Relaxed structures from a DFT study of interstitial H near the interface of ZrO2/SiO2 on Si(001)

They can include metastable forms and reference structures, such as a clean host or a free molecule. Learned potentials proposed many of the starting structures, and made any amorphous part.

A periodic cell (H5O130Si122Zr33, net moment 1 μB), relaxed in r2SCAN:
290
Lattice="10.8885 0 0 0 10.8885 0 1.0815 -0.3679 38.1182" pbc="T T T"
O 2.872 2.734 0.2
Si 4.053 3.857 0.285
O 8.335 8.116 0.253
Si 9.479 9.27 0.267
Si 1.607 1.733 0.424
Si 2.02 7.039 0.371
Si 4.124 9.385 0.42
Si 7.216 6.968 0.502
Si 7.532 1.797 0.562
Si 9.207 3.58 0.609
Si 2.848 0.05 1.626
Si 0.264 8.146 1.556
Si 8.503 0.024 1.729
Si 5.698 2.781 1.665
Si 3.048 5.462 1.735
Si 8.329 5.38 1.81
Si 5.651 8.196 1.759
Si 0.117 2.763 1.873
Si 4.294 1.377 2.981
Si 9.806 6.792 3.003
Si 1.55 9.529 3.007
Si 1.582 4.156 3.078
Si 4.359 6.805 3.138
Si 7.055 9.573 3.054
Si 9.8 1.295 3.209
Si 6.947 4.101 3.171
Si 5.65 0.027 4.4
Si 2.95 2.735 4.392
Si 2.93 8.19 4.406
Si 8.424 8.164 4.384
Si 8.368 2.706 4.464
Si 0.233 5.487 4.456
Si 5.663 5.465 4.549
Si 0.276 10.834 4.509
Si 1.626 1.369 5.801
Si 7 1.359 5.8
Si 4.271 4.079 5.816
Si 9.755 4.09 5.791
Si 1.587 6.841 5.796
Si 7.077 6.834 5.816
Si 4.306 9.542 5.777
Si 9.755 9.494 5.809
Si 8.382 -0.009 7.138
Si 2.971 0.016 7.18
Si 0.235 2.725 7.155
Si 5.656 2.728 7.161
Si 8.411 5.447 7.184
Si 2.929 5.468 7.158
Si 0.224 8.155 7.185
Si 5.682 8.188 7.159
Si 4.333 1.376 8.542
Si 9.736 1.357 8.495
Si 1.582 4.11 8.514
Si 7.018 4.08 8.517
Si 4.316 6.805 8.511
Si 1.59 9.525 8.515
Si 7.048 9.539 8.527
Si 9.762 6.804 8.556
Si 5.712 0.022 9.895
Si 11.076 -0.027 9.856
Si 8.365 2.703 9.88
Si 2.977 2.781 9.867
Si 5.669 5.442 9.893
Si 11.115 5.439 9.912
Si 2.97 8.177 9.881
Si 8.385 8.166 9.91
Si 1.584 1.372 11.095
Si 9.698 4.082 11.222
Si 1.606 6.816 11.238
Si 4.375 9.529 11.22
Si 7.043 1.356 11.313
Si 4.341 4.099 11.303
Si 7.01 6.805 11.259
Si 9.725 9.528 11.29
Si 2.989 0.081 12.438
Si 11.081 2.65 12.46
Si 8.353 5.443 12.632
Si 2.986 5.514 12.635
Si 11.13 8.164 12.61
Si 8.344 -0.049 12.722
Si 5.7 2.725 12.703
Si 5.698 8.178 12.668
Si 1.547 4.04 13.727
Si 1.694 9.594 13.768
Si 9.806 1.31 13.938
Si 4.299 1.305 13.969
Si 9.756 6.808 13.964
Si 7.029 4.102 14.096
Si 4.27 6.918 14.079
Si 7.017 9.48 14.186
Si 2.636 2.522 15.101
Si 10.966 5.176 15.113
Si 0.574 0.171 15.193
Si 8.761 2.929 15.249
Si 3.297 8.772 15.27
Si 5.118 10.402 15.291
Si 5.857 5.768 15.377
Si 8.267 7.849 15.498
O 1.576 1.387 15.609
O 9.877 4.062 15.679
O 7.091 6.758 15.762
H 0.887 5.8 16.178
O 3.048 3.35 16.423
O 8.266 2.118 16.57
O 11.209 10.231 16.572
H 5.406 -0.049 16.684
O 2.491 8.649 16.706
O 5.099 5.474 16.776
O 8.938 8.122 16.959
Si 1.294 9.363 17.576
O 6.48 3.541 17.672
Si 7.862 2.752 18.025
Si 2.59 3.393 17.99
O 10.058 5.935 17.954
O 1.074 4.008 18.089
Si 5.345 4.616 18.132
Si 9.798 7.513 18.222
O 11.238 8.248 18.245
O 9.213 3.543 18.479
O 2.649 1.9 18.563
O 3.857 4.185 18.645
Si 10.506 4.534 18.669
O 1.965 10.284 18.702
O 7.408 1.671 19.094
O 6.068 5.391 19.329
H 5.274 8.049 19.465
Si 2.055 0.777 19.558
O 9.008 7.735 19.625
O 11.445 1.286 19.925
O 6.624 10.258 20.08
O 10.72 4.793 20.23
Si 7.516 0.673 20.366
O 9.11 0.346 20.478
O 2.927 0.592 20.885
Si 6.386 5.121 20.891
Si 10.393 1.064 21.117
Zr 5.868 8.722 21.081
O 7.841 4.504 21.192
Si 9.161 8.017 21.233
O 5.275 4.092 21.502
O 6.302 6.593 21.565
O 10.342 8.979 21.583
O 3.312 5.786 21.743
O 7.1 1.343 21.763
O 10.066 2.451 21.949
Zr 9.745 4.501 21.894
O 7.77 8.547 21.95
O 9.328 6.622 22.103
O 4.155 8.293 22.115
O 2.84 3.16 22.215
O 1.559 7.694 22.211
Si 3.898 4.365 22.274
O 11.027 0.291 22.392
Si 3.02 7.186 22.49
O 5.074 10.571 22.672
Zr 3.226 1 22.819
O 11.327 4.851 23.213
Zr 0.656 9.225 23.177
Zr 7.554 6.673 23.36
O 2.509 9.988 23.418
Zr 6.505 0.903 23.606
O 4.874 2.096 23.748
O 1.623 1.8 23.845
O 3.849 4.607 23.926
O 6.473 5.03 23.928
Zr 10.44 1.542 24.043
O 8.869 4.888 23.99
O 8.427 2.031 24.114
Zr 1.861 3.81 24.227
O 3.313 7.177 24.154
O 5.885 7.611 24.177
Zr 4.458 9.224 24.167
Zr 10.425 6.024 24.827
O 11.453 7.832 24.758
O 10.619 10.6 24.832
O 8.714 7.462 24.858
O 6.295 10.129 24.893
Zr 7.54 3.635 25.125
Zr 5.03 5.944 25.094
O 3.763 0.345 25.198
O 10.978 3.113 25.338
O 1.371 5.475 25.587
O 6.583 1.667 25.659
Zr 4.539 2.244 25.87
O 2.703 3.05 26.016
O 5.611 4.035 26.068
Zr 2.139 7.317 26.109
O 3.717 8.767 26.104
O 6.699 6.278 26.472
O 8.591 9.765 26.627
O 3.76 6.029 26.655
O 9.754 5.993 26.709
Zr 6.793 -0.22 26.811
Zr 8.287 7.591 26.864
Zr 10.514 10.411 26.892
O 1.471 0.792 26.994
O 1.284 9.126 26.997
Zr 3.044 10.464 26.997
O 9.929 1.464 27.137
O 8 3.737 27.053
Zr 0.93 2.744 27.228
O 4.728 0.866 27.498
O 6.453 8.842 27.683
Zr 6.494 4.898 28.021
O 9.981 7.956 28.127
O 1.864 6.854 28.195
O 7.283 1.094 28.32
O 10.39 3.922 28.342
Zr 8.891 2.47 28.535
O 2.237 3.762 28.468
O 4.898 3.625 28.578
Zr 3.345 5.473 28.63
O 8.023 6.173 28.704
Zr 9.957 5.878 28.873
O 5.201 6.379 29.012
O 2.826 9.641 28.992
O 10.616 10.341 29.029
Zr 0.846 8.523 29.113
Zr 5.607 1.829 29.35
O 0.872 1.875 29.545
Zr 5.776 8.327 29.529
O 7.289 3.434 29.569
O 5.402 10.487 29.862
O 3.709 1.485 30.053
O 11.035 6.982 30.29
Zr 2.34 2.955 30.363
O 9.23 1.844 30.467
O 2.868 5.113 30.545
O 7.393 8.223 30.55
Zr 3.566 10.335 30.678
Zr 10.88 0.485 30.757
O 9.546 4.635 30.941
O 0.998 9.381 31.045
O 4.428 8.462 31.093
O 5.849 2.468 31.437
Zr 7.918 3.227 31.565
O 1.948 0.883 31.812
O 1.057 3.681 31.874
Si 7.703 8.419 32.12
Si 10.58 4.504 32.159
O 3.523 3.385 32.251
O 7.077 4.934 32.267
Zr 11.167 7.898 32.3
O 9.167 7.879 32.414
O 9.875 0.05 32.481
O 2.414 7.219 32.458
O 7.432 9.961 32.518
Zr 2.522 5.183 32.638
Si 4.837 2.591 32.701
O 11.221 5.833 32.806
O 7.828 1.713 32.864
O 3.196 9.845 32.916
O 6.516 7.588 32.953
Si 8.405 0.236 33.119
O 4.257 1.132 33.136
Si 2.746 0.487 33.185
O 4.742 5.937 33.181
Zr 4.084 7.972 33.151
O 9.785 3.602 33.296
Si 6.387 5.94 33.285
O 5.449 3.312 34.043
O 11.216 8.717 34.14
O 1.926 0.787 34.519
O 2.409 5.197 34.626
O 7.204 5.832 34.705
O 8.268 0.053 34.753
Si 9.996 3.443 34.933
O 3.416 7.615 35.039
O 11.517 2.889 35.311
O 8.812 2.507 35.489
O 9.649 4.908 35.523
O 9.266 7.467 35.466
Si 1.964 1.959 35.636
O 3.496 2.543 35.564
Si 5.123 2.795 35.556
Si 2.437 6.452 35.632
Si 10.766 8.135 35.555
Si 7.824 1.24 35.745
O 6.211 1.574 35.74
Si 8.496 6.056 35.663
O 11.828 6.99 35.979
O 5.45 3.803 36.815
O 10.805 9.23 36.804
O 1.876 1.262 37.112
O 2.876 5.87 37.105
O 7.865 6 37.174
O 8.161 0.767 37.258
H 5.855 9.588 37.331
H 10.802 3.657 37.419
O 4.123 7.878 38.087

A periodic cell (H5O130Si122Zr33, net moment 1 μB), relaxed in r2SCAN:
290
Lattice="10.8885 0 0 0 10.8885 0 1.0815 -0.3679 38.1182" pbc="T T T"
O 2.848 2.726 0.169
O 8.306 8.113 0.233
Si 4.028 3.851 0.299
Si 9.45 9.269 0.293
Si 1.582 1.732 0.424
Si 1.988 7.04 0.397
Si 4.09 9.38 0.447
Si 7.187 6.97 0.514
Si 7.501 1.794 0.581
Si 9.171 3.573 0.629
Si 2.807 0.046 1.634
Si 0.227 8.138 1.569
Si 8.464 0.015 1.74
Si 5.662 2.77 1.671
Si 3.014 5.452 1.741
Si 8.289 5.377 1.818
Si 5.617 8.184 1.772
Si 0.089 2.752 1.874
Si 4.255 1.367 2.997
Si 9.767 6.783 3.024
Si 1.514 9.521 3.025
Si 1.546 4.145 3.096
Si 7.016 9.564 3.075
Si 9.767 1.285 3.219
Si 6.911 4.09 3.182
Si 4.324 6.791 3.156
Si 5.607 0.013 4.413
Si 2.911 2.721 4.403
Si 2.891 8.174 4.417
Si 8.383 8.152 4.398
Si 8.33 2.692 4.469
Si 0.194 5.473 4.47
Si 0.235 10.821 4.521
Si 5.625 5.449 4.562
Si 6.961 1.346 5.814
Si 1.586 1.355 5.818
Si 4.233 4.058 5.833
Si 9.711 4.074 5.809
Si 1.546 6.828 5.818
Si 7.036 6.819 5.835
Si 4.263 9.526 5.797
Si 9.712 9.482 5.827
Si 2.924 -0.003 7.196
Si 8.335 -0.025 7.151
Si 5.617 2.709 7.178
Si 11.079 2.706 7.167
Si 2.888 5.444 7.166
Si 8.367 5.43 7.2
Si 11.064 8.14 7.201
Si 5.635 8.167 7.173
Si 9.691 1.339 8.514
Si 1.537 4.092 8.531
Si 6.975 4.065 8.544
Si 4.269 6.777 8.528
Si 1.538 9.508 8.541
Si 7.003 9.518 8.543
Si 4.289 1.356 8.562
Si 9.717 6.784 8.581
Si 5.661 -0.011 9.905
Si 11.021 -0.044 9.88
Si 8.334 2.693 9.895
Si 2.928 2.76 9.879
Si 5.619 5.421 9.918
Si 11.076 5.421 9.931
Si 2.907 8.132 9.886
Si 8.333 8.142 9.929
Si 1.532 1.361 11.12
Si 4.313 9.472 11.213
Si 7 1.337 11.305
Si 4.271 4.089 11.329
Si 9.675 4.067 11.257
Si 1.552 6.79 11.288
Si 6.965 6.777 11.298
Si 9.677 9.494 11.317
Si 2.917 0.006 12.405
Si 11.067 2.658 12.506
Si 8.291 -0.064 12.712
Si 5.645 2.698 12.675
Si 8.336 5.434 12.66
Si 2.921 5.49 12.7
Si 5.612 8.135 12.685
Si 11.067 8.13 12.662
Si 1.632 9.572 13.816
Si 4.238 1.239 13.882
Si 9.763 1.291 13.928
Si 1.489 4.048 13.865
Si 6.98 4.068 14.067
Si 9.7 6.8 14.071
Si 4.205 6.888 14.167
Si 6.919 9.484 14.151
Si 2.641 2.43 15.064
Si 0.513 0.175 15.204
Si 8.677 2.877 15.213
Si 10.855 5.137 15.268
Si 3.223 8.778 15.338
Si 5.042 10.4 15.28
Si 5.849 5.708 15.368
Si 8.126 7.914 15.484
O 1.538 1.372 15.665
O 9.746 4.006 15.754
O 7.017 6.759 15.821
O 3.357 3.045 16.398
H 0.697 5.671 16.44
O 8.208 2.007 16.529
O 11.101 10.274 16.617
H 5.348 -0.001 16.656
O 5.227 5.212 16.797
O 2.423 8.741 16.819
O 8.664 8.383 16.974
Si 1.107 9.325 17.599
Si 8.119 2.541 18.05
Si 3.058 2.939 17.967
O 7.105 3.807 17.973
O 9.481 6.043 17.956
H 8.651 5.572 18.082
O 11.039 8.127 18.108
O 1.535 3.498 18.246
Si 5.645 4.51 18.179
Si 9.491 7.652 18.184
O 2.979 1.422 18.517
O 9.665 2.872 18.513
O 4.345 3.643 18.657
O 1.559 10.173 18.92
O 7.386 1.498 19.016
Si 11.117 3.208 19.147
O 5.966 5.548 19.367
Si 2.116 0.627 19.611
O 8.851 7.957 19.659
O 0.654 1.641 19.916
O 6.748 10.038 19.995
O 10.96 4.336 20.243
O 9.281 0.33 20.257
Si 7.629 0.491 20.262
Si 6.471 5.191 20.879
O 2.824 0.493 21.003
O 7.936 4.545 21.041
Si 10.39 1.1 21.123
Si 9.195 8.079 21.248
Zr 6.02 8.808 21.377
O 5.402 4.154 21.547
O 10.438 8.973 21.542
O 6.464 6.67 21.555
O 7.311 1.075 21.714
O 3.34 5.705 21.795
O 9.99 2.442 21.945
Zr 9.832 4.543 21.868
O 4.164 8.198 21.908
O 9.362 6.627 22.008
O 7.909 8.647 22.147
O 2.955 3.11 22.202
O 1.579 7.628 22.213
O 11.07 0.3 22.32
Si 4.002 4.318 22.313
Si 3.057 7.146 22.455
O 5.388 10.298 22.616
Zr 3.242 1.063 22.965
O 11.381 4.832 23.19
Zr 0.725 9.202 23.161
Zr 7.655 6.669 23.409
O 2.594 9.912 23.373
O 5.104 1.984 23.546
Zr 6.697 0.815 23.617
O 1.569 1.81 23.804
O 8.929 4.89 23.949
O 6.538 5.047 23.936
O 3.969 4.514 23.975
Zr 10.45 1.543 24.072
O 8.454 2.018 24.086
O 3.389 7.185 24.12
O 5.929 7.64 24.083
Zr 4.458 9.204 24.2
Zr 1.925 3.78 24.279
O 11.505 7.816 24.738
O 10.643 10.587 24.791
Zr 10.489 5.992 24.86
O 8.793 7.472 24.861
O 6.24 10.143 24.972
O 3.745 0.377 25.051
Zr 7.558 3.623 25.132
Zr 5.087 5.965 25.1
O 10.978 3.136 25.343
O 6.623 1.69 25.622
Zr 4.53 2.305 25.64
O 1.441 5.482 25.585
O 2.686 3.054 26.082
O 5.652 4.069 26.084
Zr 2.177 7.342 26.127
O 3.748 8.813 26.113
O 6.729 6.337 26.436
O 3.81 6.073 26.645
O 8.583 9.814 26.599
O 9.814 6.018 26.725
Zr 6.754 -0.179 26.866
O 1.455 0.809 26.94
Zr 8.316 7.647 26.879
Zr 10.51 10.417 26.893
O 8.039 3.789 27.031
O 1.301 9.153 26.97
Zr 3.055 10.545 26.98
O 9.919 1.479 27.117
Zr 0.942 2.768 27.269
O 4.728 0.905 27.406
O 6.503 8.855 27.695
Zr 6.517 4.947 28.012
O 10 8.019 28.102
O 1.907 6.904 28.186
O 7.274 1.155 28.326
O 10.393 3.954 28.35
Zr 8.901 2.5 28.529
O 2.225 3.832 28.485
O 4.897 3.737 28.618
Zr 3.388 5.506 28.65
O 8.044 6.238 28.674
Zr 9.974 5.909 28.887
O 5.24 6.432 28.997
O 2.817 9.731 28.958
O 10.631 10.382 29.01
Zr 0.871 8.565 29.105
Zr 5.587 1.913 29.314
O 0.895 1.905 29.497
O 7.307 3.497 29.54
Zr 5.797 8.369 29.542
O 5.404 10.531 29.805
O 3.711 1.539 30.014
O 11.053 7.025 30.267
O 9.255 1.896 30.449
Zr 2.34 3.006 30.365
O 2.89 5.168 30.546
O 7.414 8.255 30.552
Zr 10.896 0.524 30.746
Zr 3.583 10.384 30.66
O 9.55 4.695 30.927
O 1.006 9.424 31.03
O 4.426 8.515 31.072
O 5.848 2.522 31.405
Zr 7.92 3.277 31.558
O 1.951 0.934 31.78
O 1.051 3.729 31.855
Si 7.713 8.449 32.126
O 3.524 3.424 32.235
Si 10.578 4.555 32.154
O 7.068 4.974 32.251
Zr 11.179 7.951 32.32
O 9.179 7.907 32.407
O 9.876 0.085 32.45
O 2.418 7.264 32.454
O 7.44 9.993 32.507
Zr 2.529 5.226 32.65
Si 4.843 2.631 32.684
O 7.829 1.745 32.819
O 11.228 5.881 32.795
O 6.518 7.624 32.946
O 3.183 9.886 32.888
Si 8.409 0.273 33.105
O 4.263 1.158 33.077
Si 2.745 0.53 33.163
O 4.737 5.98 33.167
Zr 4.078 8.017 33.169
O 9.776 3.648 33.278
Si 6.384 5.975 33.283
O 5.445 3.339 34.032
O 11.197 8.761 34.146
O 1.918 0.827 34.487
O 2.416 5.234 34.62
O 8.276 0.097 34.732
O 7.198 5.858 34.695
Si 9.99 3.477 34.928
O 3.409 7.643 35.031
O 11.511 2.92 35.284
O 9.25 7.496 35.45
O 8.797 2.541 35.458
O 3.489 2.563 35.529
O 9.644 4.944 35.506
Si 1.956 1.984 35.63
Si 5.117 2.816 35.556
Si 2.429 6.481 35.646
Si 10.745 8.167 35.569
Si 7.821 1.27 35.744
O 6.207 1.592 35.707
Si 8.484 6.084 35.671
O 11.815 7.015 35.947
O 5.436 3.808 36.819
O 10.788 9.242 36.822
O 1.862 1.277 37.091
O 2.851 5.89 37.106
O 8.156 0.794 37.245
O 7.847 6.012 37.168
H 10.744 3.631 37.422
H 5.825 9.584 37.358
O 4.089 7.877 38.092

A periodic cell (H5O130Si122Zr33, net moment 1 μB), relaxed in r2SCAN:
290
Lattice="10.8885 0 0 0 10.8885 0 1.0815 -0.3679 38.1182" pbc="T T T"
O 2.862 2.731 0.158
O 8.325 8.113 0.222
Si 4.041 3.857 0.309
Si 9.465 9.272 0.304
Si 1.6 1.736 0.439
Si 2.007 7.046 0.411
Si 7.206 6.973 0.528
Si 4.107 9.383 0.45
Si 7.518 1.801 0.597
Si 9.189 3.58 0.636
Si 2.831 0.053 1.642
Si 0.247 8.149 1.579
Si 8.486 0.023 1.75
Si 5.68 2.782 1.681
Si 8.313 5.386 1.828
Si 3.036 5.461 1.751
Si 5.638 8.195 1.777
Si 0.11 2.764 1.881
Si 4.276 1.379 3.007
Si 9.789 6.795 3.034
Si 1.536 9.534 3.034
Si 1.567 4.157 3.104
Si 7.038 9.574 3.084
Si 9.791 1.297 3.227
Si 6.931 4.104 3.192
Si 4.348 6.803 3.163
Si 5.633 0.029 4.42
Si 2.934 2.738 4.412
Si 2.918 8.19 4.421
Si 8.409 8.168 4.407
Si 8.355 2.708 4.475
Si 0.22 5.49 4.476
Si 0.262 10.838 4.53
Si 5.65 5.466 4.571
Si 1.612 1.373 5.829
Si 6.987 1.364 5.819
Si 4.256 4.08 5.842
Si 9.738 4.092 5.813
Si 1.574 6.846 5.819
Si 7.062 6.837 5.844
Si 4.289 9.543 5.803
Si 9.742 9.499 5.835
Si 2.956 0.017 7.201
Si 8.368 -0.001 7.152
Si 0.218 2.729 7.171
Si 5.641 2.728 7.178
Si 8.397 5.449 7.201
Si 2.914 5.472 7.173
Si 0.212 8.159 7.203
Si 5.665 8.192 7.177
Si 9.721 1.362 8.519
Si 1.565 4.116 8.533
Si 7.003 4.082 8.538
Si 4.296 6.811 8.533
Si 1.576 9.529 8.544
Si 7.032 9.549 8.543
Si 4.319 1.379 8.568
Si 9.748 6.808 8.575
Si 5.698 0.021 9.909
Si 11.062 -0.018 9.867
Si 8.35 2.709 9.889
Si 2.957 2.785 9.872
Si 5.649 5.443 9.895
Si 11.098 5.444 9.922
Si 2.959 8.18 9.898
Si 8.375 8.181 9.909
Si 1.569 1.381 11.114
Si 9.688 4.081 11.235
Si 6.995 6.815 11.248
Si 4.364 9.53 11.244
Si 7.032 1.36 11.327
Si 4.32 4.103 11.311
Si 1.585 6.822 11.256
Si 9.708 9.54 11.304
Si 2.979 0.087 12.427
Si 11.063 2.652 12.458
Si 2.959 5.505 12.632
Si 8.338 5.46 12.585
Si 11.115 8.185 12.609
Si 8.343 -0.036 12.726
Si 5.67 2.727 12.687
Si 5.687 8.17 12.653
Si 1.526 4.032 13.746
Si 1.68 9.616 13.775
Si 9.75 6.787 13.947
Si 4.274 1.315 13.968
Si 9.796 1.326 13.961
Si 7.044 4.102 14.049
Si 4.226 6.944 14.063
Si 6.992 9.492 14.172
Si 2.62 2.513 15.094
Si 10.942 5.167 15.108
Si 0.565 0.188 15.184
Si 8.747 2.961 15.225
Si 3.282 8.787 15.247
Si 5.754 5.672 15.264
Si 5.088 10.398 15.263
Si 8.333 7.931 15.426
O 1.569 1.391 15.666
O 9.847 4.083 15.745
O 7.038 6.78 15.896
H 0.834 5.822 16.183
O 3.064 3.334 16.437
O 8.169 2.188 16.55
O 11.184 10.235 16.579
H 5.392 -0.06 16.66
O 2.485 8.636 16.714
O 5.16 5.423 16.767
H 6.903 6.857 16.854
O 8.863 8.089 16.989
Si 1.282 9.362 17.546
O 6.449 3.521 17.94
Si 7.852 2.708 18.046
Si 2.569 3.386 17.976
O 9.998 5.923 18.016
O 1.048 3.988 18.088
Si 5.298 4.625 18.17
Si 9.783 7.515 18.23
O 11.215 8.249 18.241
O 9.203 3.487 18.539
O 2.65 1.912 18.608
O 3.804 4.223 18.664
Si 10.485 4.504 18.665
O 1.959 10.264 18.706
O 7.462 1.499 19.017
O 5.949 5.58 19.311
Si 2.051 0.756 19.55
O 8.99 7.765 19.649
O 11.439 1.252 19.94
O 6.633 10.097 20.034
O 10.729 4.763 20.234
Si 7.524 0.555 20.313
O 9.113 0.242 20.508
Si 6.384 5.214 20.842
O 2.933 0.569 20.889
Si 10.38 1.022 21.116
O 7.831 4.565 21.105
Si 9.197 8.021 21.25
Zr 5.959 8.833 21.385
O 5.294 4.169 21.471
O 6.361 6.682 21.543
O 10.396 8.964 21.583
O 7.063 1.224 21.701
O 3.26 5.758 21.734
O 10.022 2.416 21.928
Zr 9.732 4.475 21.861
O 4.106 8.239 21.938
O 9.328 6.615 22.103
O 7.862 8.613 22.075
O 2.874 3.141 22.199
Si 3.908 4.366 22.25
O 1.522 7.65 22.253
O 11.034 0.281 22.406
Si 3.003 7.175 22.458
O 5.306 10.339 22.647
Zr 3.177 1.022 22.809
O 11.309 4.814 23.198
Zr 0.67 9.22 23.192
Zr 7.591 6.653 23.387
O 2.561 9.956 23.364
Zr 6.585 0.87 23.614
O 4.899 1.979 23.683
O 1.622 1.803 23.809
O 3.869 4.592 23.905
O 6.472 5.031 23.91
Zr 10.436 1.538 24.046
O 8.866 4.881 23.992
O 8.416 2.007 24.078
O 3.34 7.202 24.125
O 5.881 7.642 24.093
Zr 1.865 3.824 24.221
Zr 4.417 9.216 24.233
Zr 10.431 6.021 24.824
O 11.46 7.836 24.779
O 10.64 10.607 24.839
O 8.729 7.465 24.857
O 6.25 10.151 24.959
Zr 7.526 3.633 25.131
Zr 5.032 5.948 25.079
O 3.731 0.309 25.178
O 10.995 3.093 25.331
O 6.596 1.683 25.643
O 1.388 5.468 25.556
Zr 4.546 2.213 25.84
O 2.718 3.029 25.985
O 5.599 4.025 26.038
Zr 2.137 7.307 26.136
O 3.728 8.748 26.144
O 6.705 6.282 26.429
O 3.763 6.019 26.632
O 8.599 9.773 26.619
O 9.784 6.003 26.703
Zr 6.8 -0.224 26.862
Zr 8.302 7.598 26.879
Zr 10.518 10.415 26.918
O 1.482 0.791 26.998
O 8.008 3.754 27.037
O 1.295 9.13 27.008
Zr 3.041 10.463 27.036
O 9.934 1.469 27.143
Zr 0.943 2.742 27.245
O 4.73 0.876 27.471
O 6.484 8.833 27.694
Zr 6.506 4.913 28.015
O 9.987 7.968 28.127
O 1.874 6.852 28.191
O 7.286 1.129 28.321
O 10.405 3.938 28.329
O 2.264 3.752 28.45
Zr 8.908 2.489 28.556
O 4.916 3.652 28.573
Zr 3.363 5.465 28.642
O 8.03 6.198 28.675
Zr 9.969 5.886 28.893
O 5.216 6.388 28.992
O 2.823 9.662 29.013
O 10.622 10.348 29.031
Zr 0.85 8.53 29.139
Zr 5.617 1.867 29.368
O 0.871 1.888 29.527
O 7.308 3.469 29.562
Zr 5.785 8.33 29.553
O 5.421 10.504 29.838
O 3.719 1.505 30.032
O 11.049 6.981 30.281
Zr 2.335 2.963 30.373
O 9.241 1.862 30.464
O 2.867 5.113 30.531
O 7.4 8.214 30.562
Zr 3.599 10.357 30.697
Zr 10.888 0.494 30.776
O 9.559 4.661 30.921
O 4.44 8.483 31.089
O 0.973 9.391 31.056
O 5.848 2.504 31.426
Zr 7.924 3.256 31.589
O 1.951 0.899 31.793
O 1.053 3.692 31.87
Si 7.708 8.421 32.136
O 3.523 3.396 32.243
Si 10.58 4.521 32.157
O 7.073 4.958 32.261
O 9.175 7.878 32.409
Zr 11.174 7.915 32.351
O 9.872 0.074 32.479
O 2.423 7.229 32.455
O 7.443 9.968 32.509
Si 4.839 2.607 32.705
Zr 2.528 5.193 32.667
O 7.815 1.717 32.832
O 11.228 5.845 32.804
O 3.185 9.857 32.897
O 6.515 7.601 32.964
Si 8.399 0.249 33.128
O 4.262 1.128 33.079
Si 2.743 0.502 33.182
O 4.739 5.95 33.178
Zr 4.079 7.983 33.191
O 9.763 3.621 33.274
Si 6.386 5.95 33.303
O 5.446 3.319 34.043
O 11.197 8.741 34.157
O 1.921 0.801 34.504
O 2.416 5.217 34.629
O 8.256 0.071 34.75
O 7.2 5.837 34.71
Si 9.986 3.454 34.933
O 3.403 7.622 35.038
O 11.511 2.898 35.275
O 9.252 7.479 35.449
O 8.791 2.518 35.451
O 3.488 2.553 35.523
O 9.644 4.925 35.498
Si 1.957 1.967 35.643
Si 5.116 2.805 35.575
Si 10.744 8.153 35.587
O 6.201 1.577 35.722
Si 8.489 6.067 35.687
Si 2.425 6.461 35.665
Si 7.815 1.252 35.765
O 11.809 6.991 35.948
O 5.442 3.81 36.82
O 10.802 9.236 36.824
O 1.87 1.271 37.104
O 2.857 5.886 37.121
O 7.862 6.001 37.183
O 8.165 0.791 37.262
H 10.752 3.633 37.423
H 5.838 9.585 37.356
O 4.108 7.878 38.086
